Relaxed structures: InCu2Bi

In InCu2Bi, every In atom was replaced by Ag, Hg or Tl. Each began in the structure of InCu2Bi, and the atoms and the lattice relaxed within its symmetry.

InCu2Bi (Pmmn), relaxed in r2SCAN (our DFT code):
{"group": "Pmmn", "origin": 2, "cell": {"a": 4.312, "b": 5.092, "c": 7.221}, "sites": [["Bi", "2b", 0.25, 0.75, 0.4044], ["Cu", "4e", 0.25, 0.5054, 0.7562], ["In", "2a", 0.25, 0.25, 0.0842]]}

InCu2Bi (Pmmn), relaxed in PBEsol (our DFT code):
{"group": "Pmmn", "origin": 2, "cell": {"a": 4.28, "b": 5.048, "c": 7.186}, "sites": [["Bi", "2b", 0.25, 0.75, 0.4064], ["Cu", "4e", 0.25, 0.5048, 0.7566], ["In", "2a", 0.25, 0.25, 0.0841]]}

InCu2Bi (Pmmn), relaxed in N12 (VASP):
{"group": "Pmmn", "origin": 2, "cell": {"a": 4.329, "b": 5.062, "c": 7.174}, "sites": [["Bi", "2b", 0.25, 0.75, 0.4056], ["Cu", "4e", 0.25, 0.5044, 0.7578], ["In", "2a", 0.25, 0.25, 0.0868]]}

InCu2Bi (Pmmn), relaxed in HSEsol (our DFT code):
{"group": "Pmmn", "origin": 2, "cell": {"a": 4.225, "b": 5.042, "c": 7.286}, "sites": [["Bi", "2b", 0.25, 0.75, 0.4092], ["Cu", "4e", 0.25, 0.5043, 0.755], ["In", "2a", 0.25, 0.25, 0.0801]]}

InCu2Bi (Pmmn), relaxed in HSE06 (our DFT code):
{"group": "Pmmn", "origin": 2, "cell": {"a": 4.277, "b": 5.109, "c": 7.404}, "sites": [["Bi", "2b", 0.25, 0.75, 0.4105], ["Cu", "4e", 0.25, 0.504, 0.7547], ["In", "2a", 0.25, 0.25, 0.0799]]}

InCu2Bi (Pmmn), relaxed in WC (SIESTA):
{"group": "Pmmn", "origin": 2, "cell": {"a": 4.358, "b": 5.037, "c": 7.242}, "sites": [["Bi", "2b", 0.25, 0.75, 0.4061], ["Cu", "4e", 0.25, 0.5042, 0.7585], ["In", "2a", 0.25, 0.25, 0.0876]]}

AgCu2Bi (Pmmn), relaxed in PBEsol (our DFT code):
{"group": "Pmmn", "origin": 2, "cell": {"a": 4.239, "b": 5.861, "c": 5.566}, "sites": [["Ag", "2a", 0.25, 0.25, 0.2604], ["Bi", "2b", 0.25, 0.75, 0.3418], ["Cu", "4e", 0.25, 0.5107, 0.8744]]}

AgCu2Bi (Pmmn), relaxed in N12 (VASP) (doubtful: it relaxed to a cell whose proportions differ from the given one's by over 8%):
{"group": "Pmmn", "origin": 2, "cell": {"a": 4.347, "b": 5.955, "c": 5.398}, "sites": [["Ag", "2a", 0.25, 0.25, 0.2688], ["Bi", "2b", 0.25, 0.75, 0.3409], ["Cu", "4e", 0.25, 0.5077, 0.8657]]}

AgCu2Bi (Pmmn), relaxed in HSE06 (our DFT code):
{"group": "Pmmn", "origin": 2, "cell": {"a": 4.322, "b": 5.95, "c": 5.626}, "sites": [["Ag", "2a", 0.25, 0.25, 0.2752], ["Bi", "2b", 0.25, 0.75, 0.3306], ["Cu", "4e", 0.25, 0.0018, 0.8728]]}

AgCu2Bi (Pmmn), relaxed in WC (SIESTA):
{"group": "Pmmn", "origin": 2, "cell": {"a": 4.283, "b": 5.947, "c": 5.513}, "sites": [["Ag", "2a", 0.25, 0.25, 0.2599], ["Bi", "2b", 0.25, 0.75, 0.3454], ["Cu", "4e", 0.25, 0.512, 0.8728]]}

HgCu2Bi (Pmmn), relaxed in PBEsol (our DFT code):
{"group": "Pmmn", "origin": 2, "cell": {"a": 4.25, "b": 5.05, "c": 7.161}, "sites": [["Bi", "2b", 0.25, 0.75, 0.4093], ["Cu", "4e", 0.25, 0.5039, 0.7576], ["Hg", "2a", 0.25, 0.25, 0.0843]]}

HgCu2Bi (Pmmn), relaxed in N12 (VASP):
{"group": "Pmmn", "origin": 2, "cell": {"a": 4.292, "b": 5.071, "c": 7.239}, "sites": [["Bi", "2b", 0.25, 0.75, 0.4128], ["Cu", "4e", 0.25, 0.5023, 0.7578], ["Hg", "2a", 0.25, 0.25, 0.0859]]}

HgCu2Bi (Pmmn), relaxed in HSE06 (our DFT code):
{"group": "Pmmn", "origin": 2, "cell": {"a": 4.382, "b": 5.218, "c": 7.043}, "sites": [["Bi", "2b", 0.25, 0.75, 0.4059], ["Cu", "4e", 0.25, 0.5015, 0.7544], ["Hg", "2a", 0.25, 0.25, 0.093]]}

HgCu2Bi (Pmmn), relaxed in WC (SIESTA):
{"group": "Pmmn", "origin": 2, "cell": {"a": 4.317, "b": 5.015, "c": 7.155}, "sites": [["Bi", "2b", 0.25, 0.75, 0.4053], ["Cu", "4e", 0.25, 0.5051, 0.7625], ["Hg", "2a", 0.25, 0.25, 0.0876]]}

TlCu2Bi (Pmmn), relaxed in PBEsol (our DFT code):
{"group": "Pmmn", "origin": 2, "cell": {"a": 4.332, "b": 5.089, "c": 7.27}, "sites": [["Bi", "2b", 0.25, 0.75, 0.4077], ["Cu", "4e", 0.25, 0.5036, 0.7489], ["Tl", "2a", 0.25, 0.25, 0.0832]]}

TlCu2Bi (Pmmn), relaxed in N12 (VASP):
{"group": "Pmmn", "origin": 2, "cell": {"a": 4.393, "b": 5.11, "c": 7.303}, "sites": [["Bi", "2b", 0.25, 0.75, 0.4073], ["Cu", "4e", 0.25, 0.5029, 0.7483], ["Tl", "2a", 0.25, 0.25, 0.0852]]}

TlCu2Bi (Pmmn), relaxed in HSEsol (our DFT code):
{"group": "Pmmn", "origin": 2, "cell": {"a": 4.254, "b": 5.072, "c": 7.446}, "sites": [["Bi", "2b", 0.25, 0.75, 0.4146], ["Cu", "4e", 0.25, 0.5023, 0.7485], ["Tl", "2a", 0.25, 0.25, 0.0792]]}

TlCu2Bi (Pmmn), relaxed in HSE06 (our DFT code):
{"group": "Pmmn", "origin": 2, "cell": {"a": 4.314, "b": 5.141, "c": 7.583}, "sites": [["Bi", "2b", 0.25, 0.75, 0.4155], ["Cu", "4e", 0.25, 0.5019, 0.7465], ["Tl", "2a", 0.25, 0.25, 0.0791]]}

TlCu2Bi (Pmmn), relaxed in WC (SIESTA):
{"group": "Pmmn", "origin": 2, "cell": {"a": 4.411, "b": 5.07, "c": 7.347}, "sites": [["Bi", "2b", 0.25, 0.75, 0.4076], ["Cu", "4e", 0.25, 0.5031, 0.7506], ["Tl", "2a", 0.25, 0.25, 0.0858]]}

AgCu2Bi (Pmmn), held on the lattice of InCu2Bi, relaxed in r2SCAN (our DFT code):
{"group": "Pmmn", "origin": 2, "cell": {"a": 4.311, "b": 5.092, "c": 7.221}, "sites": [["Ag", "2a", 0.25, 0.25, 0.0873], ["Bi", "2b", 0.25, 0.75, 0.385], ["Cu", "4e", 0.25, 0.5079, 0.7634]]}

AgCu2Bi (Pmmn), held on the lattice of InCu2Bi, relaxed in PBEsol (our DFT code):
{"group": "Pmmn", "origin": 2, "cell": {"a": 4.28, "b": 5.047, "c": 7.186}, "sites": [["Ag", "2a", 0.25, 0.25, 0.0887], ["Bi", "2b", 0.25, 0.75, 0.3897], ["Cu", "4e", 0.25, 0.5068, 0.7664]]}

AgCu2Bi (Pmmn), held on the lattice of InCu2Bi, relaxed in N12 (VASP):
{"group": "Pmmn", "origin": 2, "cell": {"a": 4.329, "b": 5.061, "c": 7.174}, "sites": [["Ag", "2a", 0.25, 0.25, 0.0928], ["Bi", "2b", 0.25, 0.75, 0.3936], ["Cu", "4e", 0.25, 0.5051, 0.7682]]}

AgCu2Bi (Pmmn), held on the lattice of InCu2Bi, relaxed in HSE06 (our DFT code):
{"group": "Pmmn", "origin": 2, "cell": {"a": 4.273, "b": 5.108, "c": 7.414}, "sites": [["Ag", "2a", 0.25, 0.25, 0.081], ["Bi", "2b", 0.25, 0.75, 0.3932], ["Cu", "4e", 0.25, 0.5058, 0.7576]]}

AgCu2Bi (Pmmn), held on the lattice of InCu2Bi, relaxed in WC (SIESTA):
{"group": "Pmmn", "origin": 2, "cell": {"a": 4.358, "b": 5.037, "c": 7.242}, "sites": [["Ag", "2a", 0.25, 0.25, 0.0884], ["Bi", "2b", 0.25, 0.75, 0.3889], ["Cu", "4e", 0.25, 0.5079, 0.769]]}
